Relaxed surfaces of Ge7Si25 (P1)

Miller indices refer to the conventional cell with roughly a = 7.8 Å, b = 8.7 Å, c = 11.7 Å, alpha = 107.3°, beta = 90.0°, gamma = 116.6°. A slab's termination, or an adsorbate's site, needn't be the most stable one. Unless it was free, the lattice is the bulk crystal's, which may come from another functional.

A (011) slab (28 Ge and 100 Si atoms), relaxed in r2SCAN with the first 52 atoms held:
128
Lattice="7.7623 0 0 0.0058 32.0022 0 0 0 24.5564" pbc="T T F"
Si 1.945 5.14 10.292
Ge 5.825 5.164 10.283
Si 5.829 21.141 10.292
Ge 1.946 21.165 10.283
Si 5.798 7.536 10.613
Si 1.92 23.537 10.613
Ge 1.976 7.509 10.656
Ge 5.86 23.51 10.656
Si 0.01 1.874 10.978
Si 3.879 1.873 10.964
Si 3.894 17.875 10.978
Si 7.763 17.874 10.964
Si 0.024 4.217 11.294
Si 3.865 4.211 11.294
Si 3.908 20.218 11.294
Si 7.749 20.212 11.294
Ge 1.922 14.607 11.592
Si 5.851 14.597 11.594
Si 1.973 30.598 11.594
Ge 5.806 30.608 11.592
Si 1.949 0.93 11.959
Si 5.822 0.976 11.961
Si 5.833 16.931 11.959
Si 1.943 16.977 11.961
Si 3.891 11.242 12.273
Ge 7.763 11.293 12.283
Si 0.013 27.243 12.273
Ge 3.884 27.294 12.283
Ge 3.909 13.616 12.587
Si 7.749 13.665 12.627
Ge 0.03 29.617 12.587
Si 3.87 29.666 12.627
Si 1.953 7.98 13.004
Ge 5.817 7.974 12.969
Ge 1.938 23.975 12.969
Si 5.837 23.981 13.004
Si 1.963 10.32 13.265
Si 5.808 10.344 13.302
Si 1.93 26.345 13.302
Si 5.847 26.321 13.265
Si 0.01 4.692 13.604
Si 3.879 4.693 13.614
Si 3.895 20.693 13.604
Si 7.763 20.694 13.614
Si 0.024 7.03 13.972
Si 3.864 7.026 13.992
Si 3.908 23.031 13.972
Si 7.748 23.027 13.992
Si 1.952 1.404 14.277
Si 5.817 1.428 14.278
Si 1.939 17.429 14.278
Si 5.837 17.405 14.277
Ge 3.871 5.511 6.646
Ge 2.022 2.134 7.222
Ge 0.694 7.983 7.216
Ge 5.84 18.674 7.176
Ge 3.983 22.719 7.236
Si 0.206 5.707 7.563
Si 3.015 7.389 7.777
Si 2.076 21.225 7.825
Si 5.845 4.745 7.891
Si 2.091 4.445 7.969
Si 5.742 21.065 7.965
Si 7.748 22.265 8.068
Si 5.922 2.416 8.173
Si 1.937 18.9 8.166
Si 0.177 1.373 8.631
Si 3.874 1.388 8.627
Si 0.039 15.409 8.594
Si 3.978 17.801 8.562
Si 7.669 17.772 8.571
Si 5.878 27.569 8.648
Si 0.028 31.056 8.625
Si 1.943 11.83 8.66
Si 3.832 15.451 8.676
Si 4.005 31.065 8.755
Si 1.937 14.172 9.194
Si 5.821 14.327 9.197
Si 1.995 27.677 9.214
Si 5.907 29.846 9.223
Si 5.808 11.964 9.304
Si 1.994 30.016 9.269
Ge 3.878 24.244 9.427
Si 0.025 24.262 9.508
Ge 7.762 8.534 9.583
Si 3.911 8.552 9.608
Si 4.002 26.68 9.773
Si 7.731 26.694 9.813
Si 3.772 10.936 9.897
Si 0.079 10.968 9.854
Si 1.96 3.719 14.521
Si 5.82 3.796 14.582
Si 1.951 19.763 14.604
Si 5.794 19.756 14.621
Si 3.886 16.296 14.794
Si 7.677 14.121 14.956
Ge 4.018 13.927 15.097
Si 3.805 30.225 15.057
Ge 0.121 30.327 15.145
Si 0.009 16.488 15.346
Si 3.888 0.659 15.351
Si 0.002 0.759 15.414
Si 1.887 12.969 15.468
Ge 5.932 26.892 15.646
Si 1.836 26.982 15.632
Si 5.839 29.271 15.58
Ge 1.955 10.564 15.737
Si 5.83 10.69 15.658
Si 3.828 25.933 16.097
Si 7.693 9.398 16.224
Si 0.077 23.522 16.298
Si 3.813 23.632 16.316
Si 0.11 7.061 16.394
Si 3.783 7.105 16.381
Si 3.967 9.472 16.404
Ge 5.968 13.083 16.419
Ge 1.992 29.3 16.386
Si 2.861 20.821 16.464
Si 5.816 5.93 16.678
Si 5.78 22.469 16.671
Si 0.053 25.867 16.709
Si 3.859 2.613 16.795
Ge 1.833 3.85 16.924
Si 5.946 3.628 16.994
Ge 5.194 20.205 16.973
Si 1.981 22.667 17.468
Ge 0.05 2.132 17.592
Si 1.957 6.217 17.665

A (011) slab (28 Ge and 100 Si atoms), relaxed in r2SCAN with the first 52 atoms held:
128
Lattice="7.7623 0 0 0.0058 32.0022 0 0 0 24.5564" pbc="T T F"
Si 1.945 5.14 10.292
Ge 5.825 5.164 10.283
Si 5.829 21.141 10.292
Ge 1.946 21.165 10.283
Si 5.798 7.536 10.613
Si 1.92 23.537 10.613
Ge 1.976 7.509 10.656
Ge 5.86 23.51 10.656
Si 0.01 1.874 10.978
Si 3.879 1.873 10.964
Si 3.894 17.875 10.978
Si 7.763 17.874 10.964
Si 0.024 4.217 11.294
Si 3.865 4.211 11.294
Si 3.908 20.218 11.294
Si 7.749 20.212 11.294
Ge 1.922 14.607 11.592
Si 5.851 14.597 11.594
Si 1.973 30.598 11.594
Ge 5.806 30.608 11.592
Si 1.949 0.93 11.959
Si 5.822 0.976 11.961
Si 5.833 16.931 11.959
Si 1.943 16.977 11.961
Si 3.891 11.242 12.273
Ge 7.763 11.293 12.283
Si 0.013 27.243 12.273
Ge 3.884 27.294 12.283
Ge 3.909 13.616 12.587
Si 7.749 13.665 12.627
Ge 0.03 29.617 12.587
Si 3.87 29.666 12.627
Si 1.953 7.98 13.004
Ge 5.817 7.974 12.969
Ge 1.938 23.975 12.969
Si 5.837 23.981 13.004
Si 1.963 10.32 13.265
Si 5.808 10.344 13.302
Si 1.93 26.345 13.302
Si 5.847 26.321 13.265
Si 0.01 4.692 13.604
Si 3.879 4.693 13.614
Si 3.895 20.693 13.604
Si 7.763 20.694 13.614
Si 0.024 7.03 13.972
Si 3.864 7.026 13.992
Si 3.908 23.031 13.972
Si 7.748 23.027 13.992
Si 1.952 1.404 14.277
Si 5.817 1.428 14.278
Si 1.939 17.429 14.278
Si 5.837 17.405 14.277
Ge 3.864 5.512 6.646
Ge 2.014 2.136 7.221
Ge 0.691 7.988 7.218
Ge 3.949 22.714 7.236
Ge 5.847 18.676 7.261
Si 0.2 5.711 7.562
Si 3.011 7.391 7.776
Si 2.05 21.197 7.834
Si 5.839 4.747 7.889
Si 2.084 4.447 7.969
Si 5.72 21.08 7.959
Si 0.023 15.311 8.137
Si 7.729 22.27 8.056
Si 5.911 2.418 8.164
Si 1.893 18.865 8.163
Si 0.17 1.381 8.635
Si 3.862 1.39 8.629
Si 7.667 17.661 8.583
Si 3.955 17.777 8.556
Si 5.872 27.576 8.644
Si 1.945 11.878 8.715
Si 3.828 15.429 8.739
Si 0.02 31.063 8.65
Si 3.993 31.064 8.705
Si 1.858 14.226 9.18
Si 5.888 14.365 9.186
Si 1.987 27.68 9.221
Si 5.892 29.853 9.219
Si 1.994 30.017 9.264
Si 5.808 12.008 9.352
Ge 3.876 24.25 9.429
Si 0.025 24.264 9.505
Ge 7.761 8.536 9.585
Si 3.912 8.552 9.604
Si 0.079 10.969 9.849
Si 4.001 26.684 9.776
Si 7.718 26.696 9.815
Si 3.778 10.936 9.894
Si 1.961 3.715 14.52
Si 5.821 3.786 14.565
Si 1.937 19.76 14.604
Si 5.807 19.754 14.616
Si 7.672 14.034 14.983
Ge 4.024 14.012 15.093
Si 0.009 16.399 15.146
Si 3.885 16.407 15.08
Si 3.794 30.22 15.058
Ge 0.124 30.318 15.138
Si 3.888 0.657 15.355
Si 0 0.752 15.412
Si 1.928 12.995 15.531
Si 1.833 26.978 15.635
Si 5.835 29.27 15.598
Ge 1.954 10.587 15.725
Si 5.831 10.708 15.656
Ge 5.93 26.892 15.656
Si 3.826 25.933 16.107
Si 7.694 9.438 16.263
Si 0.075 23.52 16.3
Si 3.816 23.631 16.314
Si 0.102 7.091 16.388
Si 3.779 7.118 16.386
Si 3.967 9.48 16.369
Ge 5.925 13.085 16.445
Ge 1.987 29.295 16.396
Si 2.859 20.811 16.461
Si 5.813 5.969 16.741
Si 5.78 22.465 16.679
Si 0.053 25.864 16.717
Si 3.836 2.602 16.827
Ge 1.809 3.845 16.931
Si 5.921 3.649 16.964
Ge 5.19 20.197 16.966
Si 1.983 22.664 17.456
Ge 0.02 2.14 17.591
Si 1.945 6.216 17.648

A (10-1) slab (14 Ge and 50 Si atoms), relaxed in r2SCAN with the first 24 atoms held:
64
Lattice="8.6773 0 0 1.7339 12.1461 0 0 0 26.2522" pbc="T T F"
Si 6.919 10.166 10.87
Si 7.818 5.684 11.049
Ge 9.54 7.339 11.24
Si 1.725 2.853 11.465
Si 3.425 4.483 11.63
Si 6.035 12.125 11.84
Ge 6.077 1.574 12.04
Si 8.66 9.339 12.242
Si 1.734 10.92 12.43
Si 2.613 6.461 12.615
Si 4.314 8.08 12.811
Ge 5.154 3.597 13.029
Ge 6.968 5.208 13.223
Si 7.837 0.736 13.438
Si 0.877 2.344 13.62
Si 3.465 10.052 13.782
Si 5.195 11.657 13.996
Ge 6.065 7.241 14.217
Si 7.822 8.858 14.393
Si 8.683 4.297 14.615
Ge 1.732 5.95 14.788
Si 2.594 1.478 14.997
Si 4.314 3.087 15.21
Si 6.953 10.828 15.343
Ge 1.035 1.544 7.112
Si 6.193 11.485 7.253
Si 6.531 7.619 7.582
Si 2.627 5.727 7.761
Si 5.215 9.542 7.853
Si 3.236 1.116 8.221
Ge 1.277 3.762 8.199
Si 8.435 8.649 8.266
Si 7.986 10.88 8.672
Si 8.084 0.303 8.795
Ge 4.858 2.739 8.886
Si 1.74 7.624 9.001
Si 3.391 9.34 9.286
Si 4.151 4.952 9.415
Ge 6.013 6.506 9.668
Si 6.961 2.063 9.859
Si 8.598 3.716 10.13
Si 2.616 11.388 10.284
Si 2.611 0.86 10.512
Si 5.182 8.536 10.674
Si 6.95 0.318 15.579
Si 9.461 7.95 15.759
Ge 2.563 9.577 15.966
Si 3.581 5.065 16.149
Si 5.221 6.723 16.413
Si 6.109 2.3 16.564
Si 7.916 3.874 16.816
Si 1.802 11.669 16.966
Si 1.72 1.235 17.188
Si 7.301 6.081 17.326
Si 4.021 8.437 17.483
Ge 5.847 10.078 17.603
Si 3.687 0.221 17.962
Ge 2.179 5.044 18.039
Si 8.864 7.657 18.056
Si 0.804 3.1 18.439
Si 8.677 11.455 18.403
Si 5.609 1.23 18.614
Si 7.719 9.499 19.009
Ge 2.393 7.236 19.153
